Relaxed point defects in SiSe2 (Ibam)

Each is one defect in a periodic cell, named by the atoms that it adds and removes. Nearby atoms may have rearranged, and its site needn't be the most stable one. Unless it was free, the lattice is the bulk crystal's, which may come from another functional.

Ta in place of one Si atom (Se32Si15Ta, atomic moments summing to 0.7 μB), loosely relaxed in r2SCAN+rVV10:
48
Lattice="0 0 -11.6978 -11.9979 0 0 -5.999 9.5742 -5.8489" pbc="T T T"
Se -7.708 5.995 -14.668
Se -10.717 8.415 -14.62
Se -13.711 5.971 -14.535
Se -16.627 8.31 -14.503
Si -9.019 4.795 -13.232
Si -3.012 4.781 -13.08
Se -10.638 1.287 -11.908
Se -7.732 3.607 -11.762
Se -10.318 5.983 -11.774
Se -4.736 1.205 -11.699
Se -13.309 8.387 -11.699
Se -7.288 8.373 -11.724
Se -13.716 3.587 -11.625
Se -4.308 5.953 -11.609
Ta -11.977 0.018 -10.268
Si -9.023 4.805 -10.307
Si -6.021 0.013 -10.236
Si -3.009 4.77 -10.155
Se -7.728 6.014 -8.872
Se -7.322 1.196 -8.777
Se -10.302 3.633 -8.82
Se -16.71 8.358 -8.844
Se -10.727 8.408 -8.778
Se -1.337 1.293 -8.662
Se -4.293 3.581 -8.686
Se -13.717 5.966 -8.699
Si -8.999 4.841 -7.383
Si -11.987 0.015 -7.315
Si -6.027 0.015 -7.308
Si -2.999 4.776 -7.23
Se -7.339 8.321 -6.025
Se -10.705 1.227 -5.855
Se -7.702 3.654 -5.926
Se -10.279 6.039 -5.914
Se -4.746 1.212 -5.845
Se -13.709 3.596 -5.762
Se -4.288 5.977 -5.774
Se -13.301 8.387 -5.847
Si -8.996 4.834 -4.458
Si -6.03 0.014 -4.387
Si -0.001 0.002 -4.429
Si -3.001 4.787 -4.306
Se -1.296 1.213 -2.993
Se -10.299 3.631 -3.025
Se -7.327 1.196 -2.924
Se -4.297 3.596 -2.851
Si -11.995 0.007 -1.542
Si -6.026 0.014 -1.466

Te in place of one Si atom (Se32Si15Te), relaxed in r2SCAN+rVV10:
48
Lattice="0 0 -11.6978 -11.9979 0 0 -5.999 9.5742 -5.8489" pbc="T T T"
Si -12.002 9.557 -16.135
Se -7.688 6.029 -14.832
Se -13.726 5.957 -14.552
Se -10.719 8.408 -14.642
Se -16.622 8.247 -14.181
Si -8.979 4.832 -13.377
Si -3 4.751 -13.089
Si -6.055 9.479 -12.902
Se -10.295 1.493 -12.375
Se -7.634 3.712 -11.897
Se -10.314 5.974 -11.91
Se -4.717 1.152 -11.763
Se -13.345 8.389 -11.757
Se -13.694 3.564 -11.629
Se -4.287 5.925 -11.61
Se -7.389 8.227 -11.567
Si -8.994 4.827 -10.449
Si -12.06 9.569 -10.286
Si -2.986 4.74 -10.156
Si -6.113 9.405 -10.097
Te -11.375 0.594 -10.014
Se -10.337 3.674 -8.989
Se -7.708 5.969 -8.95
Se -7.315 1.194 -8.856
Se -10.753 8.365 -8.854
Se -4.287 3.549 -8.709
Se -13.718 5.941 -8.688
Se -16.828 8.159 -8.694
Se -1.394 1.206 -8.325
Si -9.01 4.807 -7.497
Si -6.051 0.012 -7.355
Si -12.029 9.539 -7.365
Si -3.011 4.741 -7.23
Se -10.238 6.086 -6.065
Se -7.768 3.577 -6.045
Se -4.787 1.219 -5.885
Se -13.276 8.328 -5.877
Se -13.725 3.559 -5.757
Se -4.311 5.942 -5.779
Se -10.782 1.097 -5.58
Se -6.969 8.767 -5.574
Si -8.995 4.856 -4.593
Si -3.02 4.762 -4.313
Se -10.285 3.664 -3.146
Se -7.353 1.148 -2.955
Se -1.415 1.05 -2.839
Se -4.3 3.565 -2.845
Si -11.839 0.112 -1.485

Te in place of one Si atom (Se32Si15Te, charge -1, atomic moments summing to 0.6 μB), relaxed in r2SCAN+rVV10:
48
Lattice="0 0 -11.6978 -11.9979 0 0 -5.999 9.5742 -5.8489" pbc="T T T"
Si -12.042 9.561 -16.176
Se -7.682 6.084 -14.866
Se -10.744 8.431 -14.685
Se -13.674 5.903 -14.524
Se -16.619 8.115 -14.21
Si -8.953 4.863 -13.416
Si -14.988 4.777 -13.033
Si -5.991 9.309 -12.956
Se -10.137 1.478 -12.358
Se -10.321 6.004 -11.97
Se -7.592 3.812 -11.899
Se -4.757 1.153 -11.806
Se -13.373 8.393 -11.808
Se -13.712 3.527 -11.6
Se -4.216 5.983 -11.538
Se -7.319 8.153 -11.475
Si -8.993 4.909 -10.477
Si -12.088 9.562 -10.331
Si -2.982 4.704 -10.105
Si -6.041 9.401 -10.089
Te -11.592 1.011 -10.031
Se -10.345 3.78 -9.007
Se -7.727 6.062 -8.967
Se -7.363 1.192 -8.902
Se -10.767 8.371 -8.899
Se -4.319 3.529 -8.669
Se -16.775 8.157 -8.651
Se -13.694 5.85 -8.606
Se -1.501 1.018 -8.184
Si -9.005 4.882 -7.509
Si -6.087 0.027 -7.4
Si -12.059 9.525 -7.404
Si -3.028 4.678 -7.166
Se -7.746 3.64 -6.085
Se -10.252 6.118 -6.058
Se -4.822 1.224 -5.92
Se -13.29 8.304 -5.914
Se -13.779 3.461 -5.691
Se -4.289 5.933 -5.727
Se -10.739 1.029 -5.64
Se -6.896 8.845 -5.535
Si -8.982 4.886 -4.608
Si -3.017 4.735 -4.259
Se -10.221 3.638 -3.168
Se -7.388 1.125 -2.993
Se -1.291 1.092 -2.826
Se -4.326 3.599 -2.77
Si -11.727 0.141 -1.433

Te in place of one Si atom (Se32Si15Te, charge +2), relaxed in r2SCAN+rVV10:
48
Lattice="0 0 -11.6978 -11.9979 0 0 -5.999 9.5742 -5.8489" pbc="T T T"
Se -13.713 5.839 -14.892
Se -10.833 8.435 -14.709
Se -7.765 6.095 -14.467
Se -16.385 7.89 -13.906
Si -2.985 4.611 -13.466
Si -9.023 4.986 -12.925
Si -17.816 9.399 -12.872
Se -10.433 1.575 -12.154
Se -4.417 5.8 -12.035
Se -13.681 3.574 -11.918
Se -4.848 1.224 -11.789
Se -13.413 8.386 -11.767
Se -7.334 8.372 -11.559
Se -7.685 3.864 -11.46
Se -10.353 6.16 -11.497
Si -14.933 4.792 -10.457
Si -6.134 0.015 -10.339
Te -11.132 0 -10.132
Si -6.003 9.561 -10.135
Si -9.053 5 -10.016
Se -4.208 3.512 -9.072
Se -13.735 6.025 -8.993
Se -7.463 1.197 -8.894
Se -10.812 8.468 -8.872
Se -16.637 8.332 -8.794
Se -0.931 1.012 -8.65
Se -10.335 3.735 -8.615
Se -7.776 6.143 -8.495
Si -2.978 4.726 -7.56
Si -6.175 0.012 -7.413
Si -9.072 4.879 -7.094
Se -13.654 3.511 -6.149
Se -4.326 5.803 -6.075
Se -4.878 1.232 -5.987
Se -13.387 8.364 -5.965
Se -10.68 1.229 -5.657
Se -7.779 3.649 -5.666
Se -6.854 8.416 -5.747
Se -10.367 6.042 -5.605
Si -2.995 4.619 -4.661
Si -6.133 0.049 -4.485
Si -9.03 4.843 -4.194
Se -4.26 3.391 -3.191
Se -7.431 1.236 -3.019
Se -1.339 1.126 -2.83
Se -10.377 3.744 -2.636
Si -6.136 0.048 -1.567
Si -11.813 0.076 -1.537

Te in place of one Si atom (Se32Si15Te, charge -2), relaxed in r2SCAN+rVV10:
48
Lattice="0 0 -11.6978 -11.9979 0 0 -5.999 9.5742 -5.8489" pbc="T T T"
Se -7.799 5.922 -15.172
Se -10.652 8.416 -14.875
Se -13.494 6.016 -14.352
Se -16.302 8.294 -14.166
Si -8.906 4.782 -13.548
Si -17.609 9.521 -12.955
Si -14.897 5.06 -12.82
Se -7.51 3.706 -12.09
Se -10.184 5.992 -12.083
Se -4.583 1.335 -11.956
Se -13.216 8.563 -11.964
Se -7.162 8.342 -11.631
Se -13.713 3.707 -11.411
Se -11.484 0.59 -11.272
Se -4.018 6.357 -11.323
Si -8.91 4.769 -10.624
Si -5.848 0.145 -10.493
Si -6.034 9.487 -10.026
Te -1.648 0.146 -9.891
Si -14.905 4.948 -9.91
Se -10.203 3.381 -9.359
Se -7.056 1.382 -9.015
Se -7.838 5.947 -9.006
Se -10.635 8.415 -8.997
Se -4.28 3.813 -8.474
Se -13.546 5.99 -8.395
Se -16.969 8.229 -8.438
Se -12.796 1.701 -7.96
Si -9.122 4.552 -7.726
Si -5.852 0.124 -7.536
Si -6.588 9.219 -7.14
Si -14.966 4.907 -6.958
Se -7.755 3.439 -6.251
Se -8.169 7.909 -6.325
Se -10.612 5.407 -6.219
Se -4.493 1.208 -6.066
Se -13.196 8.571 -6.068
Se -4.16 6.254 -5.539
Se -10.469 1.005 -5.369
Se -13.865 3.6 -5.444
Si -9.099 4.536 -4.75
Si -5.86 0.066 -4.634
Si -14.985 4.997 -4.043
Se -7.12 1.321 -3.192
Se -10.224 3.414 -3.106
Se -1.393 1.174 -2.84
Se -4.355 3.995 -2.534
Si -5.867 0.122 -1.708

N in place of one Si atom (NSe32Si15, charge -1), relaxed in r2SCAN+rVV10:
48
Lattice="0 0 -11.6978 -11.9979 0 0 -5.999 9.5742 -5.8489" pbc="T T T"
N -6.045 9.532 -16.248
Se -13.626 5.916 -14.626
Se -7.705 5.996 -14.558
Se -10.708 8.429 -14.621
Se -16.484 8.086 -14.433
Si -17.833 9.374 -13.314
Si -15.008 4.848 -13.152
Si -9.017 4.771 -13.146
Se -7.318 8.437 -11.773
Se -4.749 1.224 -11.702
Se -7.773 3.549 -11.665
Se -13.768 3.585 -11.706
Se -10.33 5.945 -11.686
Se -4.262 6.066 -11.679
Se -13.305 8.394 -11.705
Se -10.924 1.148 -11.575
Si -6.021 0.022 -10.234
Si -9.039 4.777 -10.208
Si -3.033 4.788 -10.234
Se -1.094 0.927 -9.029
Se -7.317 1.201 -8.771
Se -13.743 5.998 -8.776
Se -7.733 6.008 -8.788
Se -10.717 8.396 -8.771
Se -16.78 8.495 -8.82
Se -10.292 3.599 -8.709
Se -4.285 3.574 -8.749
Si -6.021 0.022 -7.31
Si -8.98 4.819 -7.291
Si -3.03 4.82 -7.302
Se -10.741 1.211 -5.957
Se -13.751 3.604 -5.859
Se -4.739 1.216 -5.844
Se -7.676 3.641 -5.832
Se -10.229 6.042 -5.815
Se -4.268 6.065 -5.838
Se -13.298 8.39 -5.844
Se -7.344 8.673 -5.797
Si -0.051 0.083 -4.497
Si -6.014 0.001 -4.392
Si -15.003 4.83 -4.389
Si -8.962 4.819 -4.353
Se -1.328 1.306 -3.035
Se -7.31 1.184 -2.928
Se -10.265 3.576 -2.939
Se -4.33 3.689 -2.92
Si -6.017 0.008 -1.459
Si -0.083 0.119 -1.528

N in place of one Si atom (NSe32Si15, charge -3), relaxed in r2SCAN+rVV10:
48
Lattice="0 0 -11.6978 -11.9979 0 0 -5.999 9.5742 -5.8489" pbc="T T T"
Si -12.076 9.479 -16.261
N -16.998 8.352 -15.941
Se -7.817 6.085 -15.107
Se -10.774 8.332 -14.784
Se -13.731 5.956 -14.427
Se -5.383 8.039 -14.166
Si -8.898 4.878 -13.501
Si -12.085 9.525 -13.339
Si -3.052 4.831 -12.941
Se -9.911 1.603 -12.021
Se -7.386 4.046 -11.997
Se -10.251 6.025 -12.033
Se -4.749 1.094 -11.838
Se -13.37 8.383 -11.839
Se -13.861 3.501 -11.507
Se -4.207 6.112 -11.451
Se -7.37 8.562 -11.377
Si -8.903 4.931 -10.539
Si -3.061 4.758 -10.02
Se -10.173 3.541 -9.236
Se -7.429 1.055 -8.975
Se -10.753 8.359 -8.983
Se -7.802 6.13 -8.931
Se -4.521 3.712 -8.623
Se -16.594 8.41 -8.642
Se -13.689 5.779 -8.528
Se -1.502 1.611 -8.402
Si -9.08 4.748 -7.645
Si -12.037 9.51 -7.484
Si -0.306 0.27 -7.21
Si -3.143 4.719 -7.075
Se -7.768 3.574 -6.185
Se -10.482 5.8 -6.183
Se -4.761 1.144 -6.064
Se -13.303 8.272 -6.047
Se -10.809 1.297 -5.669
Se -4.275 6.153 -5.675
Se -13.967 3.432 -5.609
Se -6.547 8.654 -5.337
Si -9.102 4.721 -4.707
Si -6.049 0.008 -4.565
Si -3.102 4.855 -4.213
Si -11.962 0.076 -4.119
Se -7.311 1.178 -3.063
Se -10.147 3.472 -3.11
Se -4.444 3.757 -2.7
Se -1.127 1.156 -2.461
Si -11.434 0.262 -1.087

N in place of one Si atom (NSe32Si15, charge -2, atomic moments summing to 0.7 μB), loosely relaxed in r2SCAN+rVV10:
48
Lattice="0 0 -11.6978 -11.9979 0 0 -5.999 9.5742 -5.8489" pbc="T T T"
N -6.315 8.888 -16.379
Se -7.808 6.149 -14.901
Se -10.814 8.54 -14.403
Se -13.439 5.611 -14.323
Se -16.077 7.92 -14.256
Si -9.024 4.836 -13.47
Si -17.646 9.138 -13.446
Si -14.878 4.664 -12.82
Se -10.594 1.626 -12.136
Se -10.435 5.941 -12.026
Se -7.62 3.863 -11.949
Se -7.174 8.259 -11.897
Se -4.844 1.286 -11.488
Se -13.418 8.509 -11.495
Se -4.137 5.973 -11.437
Se -13.699 3.437 -11.291
Si -9.065 4.905 -10.533
Si -6.125 0.106 -10.024
Si -3.004 4.725 -9.927
Se -1.121 0.337 -9.224
Se -10.271 3.631 -9.068
Se -7.892 6.217 -9.076
Se -16.647 8.56 -8.99
Se -7.403 1.321 -8.588
Se -10.807 8.493 -8.578
Se -4.358 3.614 -8.458
Se -13.765 5.974 -8.461
Si -9.08 4.932 -7.614
Si -6.139 0.136 -7.101
Si -3.073 4.812 -6.99
Se -10.893 1.29 -6.213
Se -7.664 3.86 -6.182
Se -7.402 8.777 -6.212
Se -10.415 6.021 -6.114
Se -4.853 1.323 -5.624
Se -13.777 3.524 -5.643
Se -13.386 8.446 -5.616
Se -4.232 6.029 -5.446
Si -9.019 4.914 -4.682
Si -11.999 0.035 -4.646
Si -6.123 0.1 -4.173
Si -2.951 4.703 -4.078
Se -10.16 3.539 -3.269
Se -1.33 1.188 -3.212
Se -7.417 1.247 -2.697
Se -4.272 3.571 -2.592
Si -11.836 0.341 -1.638
Si -6.118 0.069 -1.245

N in place of one Si atom (NSe32Si15, charge +1), loosely relaxed in r2SCAN+rVV10:
48
Lattice="0 0 -11.6978 -11.9979 0 0 -5.999 9.5742 -5.8489" pbc="T T T"
Si -12.023 9.569 -16.075
N -6.063 9.572 -16.069
Se -16.82 8.354 -14.967
Se -10.728 8.322 -14.662
Se -7.641 5.824 -14.602
Se -14.355 6.478 -14.385
Si -9.215 4.703 -13.373
Si -17.885 9.418 -13.182
Si -11.957 9.519 -13.15
Si -3.212 4.848 -12.979
Se -8.363 3.081 -11.959
Se -10.29 5.981 -11.821
Se -13.655 3.757 -11.706
Se -7.199 8.36 -11.653
Se -4.819 1.323 -11.642
Se -13.173 8.317 -11.631
Se -4.534 5.743 -11.378
Se -10.803 1.196 -11.327
Si -9.179 4.589 -10.393
Si -11.89 9.573 -10.229
Si -14.941 4.72 -10.08
Se -7.544 5.602 -9.156
Se -1.169 0.938 -8.908
Se -7.298 1.14 -8.72
Se -10.427 3.654 -8.739
Se -13.731 6.062 -8.687
Se -16.598 8.478 -8.653
Se -10.575 8.48 -8.727
Se -3.919 3.337 -8.549
Si -8.85 4.759 -7.495
Si -14.89 4.834 -7.152
Se -9.882 6.249 -6.093
Se -7.665 3.55 -5.965
Se -10.564 1.065 -5.944
Se -4.629 1.158 -5.88
Se -4.452 5.921 -5.869
Se -13.23 8.355 -5.884
Se -7.205 8.668 -5.682
Se -13.553 3.973 -5.522
Si -8.891 4.872 -4.567
Si -11.866 0.003 -4.373
Si -3.172 4.97 -4.249
Se -10.5 3.826 -3.313
Se -7.236 1.189 -2.98
Se -1.168 1.261 -2.944
Se -4.266 3.551 -2.835
Si -5.965 0.052 -1.459
Si -11.895 0.157 -1.413

Br in place of one Se atom (BrSe31Si16, charge -1), relaxed in r2SCAN+rVV10:
48
Lattice="0 0 -11.6978 -11.9979 0 0 -5.999 9.5742 -5.8489" pbc="T T T"
Si -12.057 9.561 -16.165
Se -7.716 6.114 -14.826
Se -10.763 8.39 -14.698
Se -13.698 5.878 -14.456
Se -16.652 8.319 -14.208
Si -9.018 4.87 -13.418
Si -12.073 9.572 -13.245
Si -2.989 4.7 -12.986
Si -6.033 9.479 -12.896
Br -10.289 1.462 -12.566
Se -7.683 3.706 -11.959
Se -10.375 5.938 -11.914
Se -4.759 1.15 -11.787
Se -13.372 8.385 -11.79
Se -13.721 3.47 -11.528
Se -4.254 5.907 -11.52
Se -7.364 8.226 -11.508
Si -9.037 4.784 -10.46
Si -12.076 9.561 -10.329
Si -2.996 4.68 -10.066
Si -6.094 9.387 -10.035
Si -11.515 0.518 -9.814
Se -10.277 3.554 -8.979
Se -7.76 6.013 -9.026
Se -7.351 1.188 -8.871
Se -10.793 8.365 -8.872
Se -4.33 3.53 -8.616
Se -13.7 5.845 -8.592
Se -16.859 8.098 -8.609
Se -1.332 1.182 -8.326
Si -9.034 4.847 -7.553
Si -12.074 9.557 -7.401
Si -17.913 9.56 -7.206
Si -3.015 4.672 -7.131
Se -7.736 3.699 -6.065
Se -10.268 6.136 -6.12
Se -4.785 1.182 -5.928
Se -13.353 8.37 -5.921
Se -13.748 3.459 -5.668
Se -4.278 5.906 -5.677
Se -10.766 1.073 -5.508
Se -6.924 8.732 -5.43
Si -8.994 4.962 -4.634
Si -3.002 4.702 -4.22
Se -10.303 3.753 -3.236
Se -7.362 1.174 -3.018
Se -1.396 1.014 -2.75
Se -4.311 3.54 -2.748

Br in place of one Se atom (BrSe31Si16, atomic moments summing to 0.6 μB), relaxed in r2SCAN+rVV10:
48
Lattice="0 0 -11.6978 -11.9979 0 0 -5.999 9.5742 -5.8489" pbc="T T T"
Si -12.028 9.569 -16.173
Se -7.676 6.005 -14.848
Se -10.724 8.399 -14.712
Se -13.738 5.939 -14.445
Se -16.668 8.395 -14.388
Si -8.99 4.839 -13.39
Si -2.999 4.721 -12.979
Si -17.964 9.538 -12.915
Br -10.441 1.413 -12.165
Se -7.693 3.655 -11.921
Se -10.277 6.026 -11.919
Se -4.751 1.166 -11.805
Se -13.325 8.367 -11.807
Se -13.693 3.532 -11.522
Se -4.288 5.898 -11.508
Se -7.258 8.272 -11.532
Si -9.001 4.822 -10.455
Si -12.059 9.554 -10.327
Si -2.993 4.71 -10.053
Si -6 9.466 -10.065
Si -11.967 0.18 -9.878
Se -10.317 3.634 -9.012
Se -7.703 5.973 -8.974
Se -7.311 1.2 -8.869
Se -10.768 8.362 -8.872
Se -4.293 3.524 -8.602
Se -13.721 5.91 -8.586
Se -16.766 8.226 -8.593
Se -1.374 1.188 -8.365
Si -9.026 4.806 -7.535
Si -6.031 0.002 -7.401
Si -12.058 9.548 -7.403
Si -3.013 4.714 -7.127
Se -7.766 3.596 -6.068
Se -10.26 6.069 -6.085
Se -4.758 1.183 -5.914
Se -13.328 8.363 -5.915
Se -13.711 3.549 -5.652
Se -4.321 5.901 -5.674
Se -10.675 1.125 -5.592
Se -7.18 8.587 -5.609
Si -9.002 4.855 -4.614
Si -3.02 4.735 -4.205
Se -10.315 3.698 -3.159
Se -7.362 1.155 -3.016
Se -1.33 1.11 -2.811
Se -4.294 3.532 -2.742
Si -11.965 0.011 -1.378

Br in place of one Se atom (BrSe63Si32, charge +1), relaxed in r2SCAN+rVV10:
96
Lattice="0 9.5742 -11.6978 0 9.5742 11.6978 11.9979 9.5742 0" pbc="T T T"
Si 11.906 19.041 -10.031
Se 1.733 13.158 -8.773
Se 1.334 8.386 -8.693
Se 10.312 15.527 -8.74
Se 10.723 20.352 -8.67
Si 9.022 14.349 -7.261
Si 3.031 14.362 -7.325
Si 0.055 9.595 -7.177
Se 7.343 10.769 -5.904
Se 4.321 13.177 -5.863
Se 1.73 15.545 -5.869
Se 4.758 17.953 -5.912
Se 10.326 13.171 -5.797
Se 7.753 15.564 -5.804
Se 10.747 17.97 -5.769
Se 1.341 10.777 -5.742
Si 6.054 9.58 -4.442
Si 3.019 14.36 -4.401
Si 6.035 19.146 -4.443
Si 0.028 9.583 -4.275
Si 9.04 14.374 -4.342
Se 7.34 8.383 -2.98
Se 4.764 10.767 -2.98
Se 7.308 17.966 -2.959
Se 4.734 20.351 -3
Se 4.315 5.977 -2.926
Se 1.728 13.171 -2.933
Se 7.756 13.174 -2.88
Se 4.302 15.576 -2.945
Se 10.322 15.564 -2.872
Se 7.72 22.731 -2.898
Se 1.301 8.379 -2.825
Se 10.726 20.343 -2.832
Si 3.004 4.788 -1.478
Si 6.05 9.574 -1.518
Si 3.024 14.37 -1.486
Si 6.012 19.172 -1.518
Si 0.007 9.569 -1.358
Si 9.026 14.379 -1.42
Si 9.004 23.9 -1.414
Se 4.762 8.38 -0.06
Se 7.332 10.77 -0.051
Se 7.299 20.368 -0.06
Se 4.254 3.545 -0.025
Se 1.712 5.966 -0.012
Se 4.313 13.173 -0.028
Se 1.735 15.546 -0.006
Se 7.738 15.571 0.042
Se 4.717 17.992 -0.048
Se 10.289 22.707 0.046
Se 7.723 25.103 0.043
Br 1.243 1.161 0.089
Se 1.303 10.748 0.104
Se 10.311 13.194 0.058
Se 10.698 17.965 0.097
Se 10.699 27.508 0.097
Si 3.002 4.771 1.446
Si 6.045 9.571 1.407
Si 3.037 14.355 1.447
Si 6.027 19.172 1.41
Si 9.02 14.391 1.515
Si 9.01 23.909 1.509
Si 0.001 9.567 1.56
Se 4.295 5.972 2.888
Se 7.334 8.379 2.871
Se 4.758 10.764 2.867
Se 1.748 13.175 2.918
Se 4.325 15.561 2.901
Se 7.331 17.975 2.852
Se 4.75 20.352 2.889
Se 1.295 8.368 3.016
Se 7.737 13.185 2.97
Se 10.317 15.568 2.981
Se 10.717 20.33 3.037
Se 7.726 22.73 2.981
Si 6.048 9.578 4.332
Si 6.053 19.151 4.333
Si 3.043 14.369 4.369
Si 9.024 14.375 4.435
Si 0.023 9.565 4.474
Se 7.334 10.763 5.802
Se 4.334 13.179 5.833
Se 1.75 15.557 5.835
Se 4.771 17.955 5.795
Se 1.332 10.773 5.929
Se 10.313 13.184 5.898
Se 7.737 15.571 5.895
Se 10.748 17.954 5.974
Si 3.042 14.365 7.293
Si 0.052 9.595 7.373
Si 9.01 14.364 7.357
Se 1.722 13.18 8.74
Se 10.306 15.528 8.837
Se 1.339 8.394 8.884
Se 10.717 20.346 8.864
Si 11.907 19.041 10.225

F in place of one Se atom (FSe31Si16, charge -1), loosely relaxed in r2SCAN+rVV10:
48
Lattice="0 0 -11.6978 -11.9979 0 0 -5.999 9.5742 -5.8489" pbc="T T T"
Se -7.709 6.004 -14.661
Se -10.742 8.387 -14.622
Se -16.53 8.506 -14.555
Se -13.674 5.882 -14.454
Si -9.059 4.761 -13.286
Si -17.918 9.535 -13.153
Si -2.97 4.697 -12.995
Se -7.868 3.467 -11.821
Se -10.361 5.924 -11.804
Se -7.177 8.181 -11.757
Se -4.746 1.155 -11.716
Se -13.342 8.375 -11.721
Se -13.704 3.476 -11.532
Se -4.252 5.892 -11.54
Si -9.07 4.732 -10.34
Si -6.015 9.417 -10.256
Si -6.033 0.02 -10.215
Si -12.077 9.539 -10.225
Si -11.506 0.7 -10.128
Si -2.98 4.696 -10.071
Se -7.738 6.001 -8.975
Se -10.301 3.6 -8.791
Se -16.762 8.232 -8.755
Se -10.837 8.324 -8.752
Se -7.258 1.254 -8.745
Se -4.307 3.56 -8.606
Se -13.694 5.896 -8.615
Se -1.277 1.22 -8.548
Si -8.981 4.879 -7.433
Si -6.018 0.002 -7.295
Si -12.092 9.561 -7.297
Si -3 4.731 -7.139
Se -7.684 3.703 -5.961
Se -10.196 6.141 -5.959
Se -4.73 1.142 -5.792
Se -13.393 8.431 -5.793
Se -10.712 1.145 -5.722
Se -13.715 3.528 -5.69
Se -4.263 5.957 -5.679
Se -6.922 8.804 -5.655
Si -8.97 4.886 -4.497
Si -2.987 4.736 -4.232
Se -10.304 3.647 -3.132
Se -1.43 1.003 -3.039
Se -7.368 1.173 -2.929
Se -4.29 3.555 -2.772
Si -11.951 0.094 -1.584
F -10.897 1.269 -1.24

F in place of one Se atom (FSe31Si16, atomic moments summing to 0.5 μB), loosely relaxed in r2SCAN+rVV10:
48
Lattice="0 0 -11.6978 -11.9979 0 0 -5.999 9.5742 -5.8489" pbc="T T T"
Se -7.687 5.97 -14.724
Se -10.719 8.379 -14.628
Se -16.621 8.467 -14.588
Se -13.708 5.96 -14.465
Si -9.031 4.765 -13.315
Si -17.928 9.555 -13.082
Si -11.987 9.565 -13.139
Si -14.956 4.725 -13.004
Se -7.86 3.452 -11.855
Se -10.273 5.996 -11.838
Se -4.752 1.186 -11.694
Se -7.183 8.254 -11.691
Se -13.275 8.353 -11.687
Se -13.648 3.547 -11.539
Se -4.261 5.89 -11.547
Si -9.035 4.746 -10.386
Si -6.022 0.007 -10.215
Si -5.966 9.507 -10.229
Si -12.015 9.555 -10.218
Si -2.965 4.727 -10.074
Si -11.941 0.245 -10.05
Se -7.691 5.934 -8.966
Se -10.309 3.6 -8.883
Se -7.272 1.209 -8.736
Se -16.7 8.362 -8.707
Se -10.758 8.363 -8.743
Se -4.275 3.568 -8.611
Se -13.707 5.958 -8.622
Se -1.34 1.211 -8.53
Si -8.979 4.804 -7.465
Si -12.054 9.569 -7.296
Si -2.996 4.773 -7.149
Se -7.712 3.607 -5.987
Se -10.193 6.081 -6.005
Se -10.654 1.164 -5.773
Se -4.7 1.167 -5.807
Se -13.352 8.407 -5.807
Se -7.13 8.675 -5.795
Se -13.68 3.607 -5.694
Se -4.299 5.953 -5.687
Si -8.973 4.833 -4.533
Si -2.996 4.769 -4.231
Se -10.314 3.641 -3.123
Se -1.355 1.146 -3.027
Se -7.323 1.183 -2.934
Se -4.261 3.55 -2.77
Si -11.961 0.154 -1.568
F -10.99 1.256 -0.913

F in place of one Se atom (FSe63Si32, charge +1), relaxed in r2SCAN+rVV10:
96
Lattice="0 9.5742 -11.6978 0 9.5742 11.6978 11.9979 9.5742 0" pbc="T T T"
Si 11.716 18.983 -10.248
Se 1.309 8.494 -8.988
Se 10.307 15.519 -8.807
Se 1.698 13.194 -8.735
Si 0.058 9.663 -7.399
Si 3.027 14.391 -7.314
Si 9.02 14.373 -7.304
Se 10.778 18.008 -5.982
Se 1.343 10.809 -5.929
Se 7.345 10.776 -5.851
Se 4.327 13.212 -5.851
Se 1.746 15.593 -5.852
Se 4.76 17.969 -5.857
Se 10.325 13.198 -5.843
Se 7.773 15.609 -5.848
Si 0.036 9.607 -4.449
Si 6.05 9.597 -4.386
Si 3.032 14.399 -4.392
Si 9.048 14.407 -4.385
Si 6.039 19.163 -4.391
Se 1.304 8.422 -2.969
Se 10.728 20.35 -2.989
Se 7.705 22.74 -2.962
Se 4.303 5.961 -2.885
Se 7.319 8.389 -2.917
Se 4.766 10.801 -2.93
Se 1.752 13.19 -2.935
Se 7.749 13.223 -2.925
Se 4.289 15.617 -2.921
Se 10.346 15.586 -2.925
Se 7.312 17.982 -2.907
Se 4.727 20.355 -2.948
Se 10.683 10.827 -2.809
Si 2.97 4.77 -1.46
Si 0.009 9.603 -1.483
Si 6.035 9.599 -1.463
Si 3.022 14.393 -1.467
Si 9.044 14.409 -1.468
Si 6.005 19.178 -1.465
Si 8.98 23.889 -1.461
F 0.483 0.664 0.002
Se 4.155 3.476 0.001
Se 1.711 5.996 -0.001
Se 4.74 8.417 -0.002
Se 1.301 10.777 -0.001
Se 7.319 10.799 0.001
Se 4.325 13.226 0
Se 10.332 13.215 -0.001
Se 1.697 15.545 0.001
Se 7.76 15.591 0.001
Se 4.703 18 0.002
Se 10.712 18.015 0.005
Se 7.285 20.372 -0.001
Se 10.266 22.697 0.002
Se 7.663 25.053 0
Se 10.465 27.351 0.001
Si 2.97 4.772 1.46
Si 0.012 9.607 1.488
Si 6.033 9.598 1.461
Si 3.02 14.39 1.468
Si 9.044 14.407 1.469
Si 6.007 19.18 1.465
Si 8.981 23.891 1.463
Se 10.69 10.834 2.808
Se 4.301 5.968 2.882
Se 7.317 8.387 2.915
Se 4.762 10.796 2.93
Se 1.748 13.189 2.933
Se 7.749 13.22 2.924
Se 4.29 15.611 2.924
Se 10.344 15.585 2.928
Se 7.313 17.982 2.907
Se 4.732 20.36 2.948
Se 1.311 8.426 2.972
Se 10.733 20.353 2.996
Se 7.705 22.745 2.965
Si 6.047 9.592 4.385
Si 3.029 14.395 4.391
Si 9.047 14.403 4.386
Si 6.043 19.165 4.391
Si 0.04 9.605 4.455
Se 4.32 13.2 5.849
Se 10.325 13.195 5.844
Se 7.769 15.6 5.85
Se 1.347 10.807 5.935
Se 7.341 10.773 5.85
Se 1.749 15.592 5.854
Se 4.763 17.972 5.857
Se 10.78 18.005 5.986
Si 3.026 14.383 7.314
Si 9.02 14.367 7.306
Si 0.06 9.662 7.403
Se 1.695 13.191 8.737
Se 10.307 15.514 8.809
Se 1.312 8.496 8.992
Si 11.715 18.98 10.249
